Tetragonal Li2Pd7AlP3 from first principles

Li2Pd7AlP3 was built from Ca2Pd7AlP3 (I-4m2; itself a constructed crystal) by replacing Ca by Li.

We optimised the atoms and lattice with plane-wave r2SCAN in VASP, keeping the symmetry. For comparison we relaxed it with the machine-learned potential PET-OMat-S.

Computing times, on virtual CPUs of a shared Intel Xeon server
Method | k-points | One run
r2SCAN (VASP) | 8×8×8 | 4.8 min on 6 CPUs
OFR2 (VASP) | 8×8×8 | 4.7 min on 4 CPUs
PET-OMat-S | n/a | under 1 s on 1 CPU
One run is the wall time to compute the 13-atom cell from scratch, at fixed geometry with those k-points, plus any analysis of its bands, orbitals and charges, which differs between methods.

A machine-learned potential finds that this structure, once disturbed, distorts and gains at least 10 meV per atom. The formation energy's elemental references include orthorhombic P. The density of states is a broadened average over interpolated bands, and can be 20% or more from the value at the Fermi level itself.

{"space_group": "I-4m2 (No. 119)", "abc_angstrom": [3.951, 3.951, 26.222], "angles": [90, 90, 90], "sites": [["Al", "2b", 0, 0, 0.5], ["P", "2c", 0, 0.5, 0.25], ["P", "4e", 0, 0, 0.1234], ["Li", "4e", 0, 0, 0.333], ["Pd", "2a", 0, 0, 0], ["Pd", "4e", 0, 0, 0.2099], ["Pd", "4f", 0, 0.5, 0.0733], ["Pd", "4f", 0.5, 0, 0.0746]]}

Property | r2SCAN | PET-OMat-S
Formation energy (eV/atom) | −0.640 | −0.614
Volume per atom (Å³) | 15.74 | 16.11
Density of states within 0.4 eV of E_F (states/eV per atom) | 0.34 | n/a

It has no band gap in r2SCAN.

At 0 K, PET-OMat-S finds it unstable, with imaginary vibration in a supercell of 52 atoms (down to 74i cm⁻¹).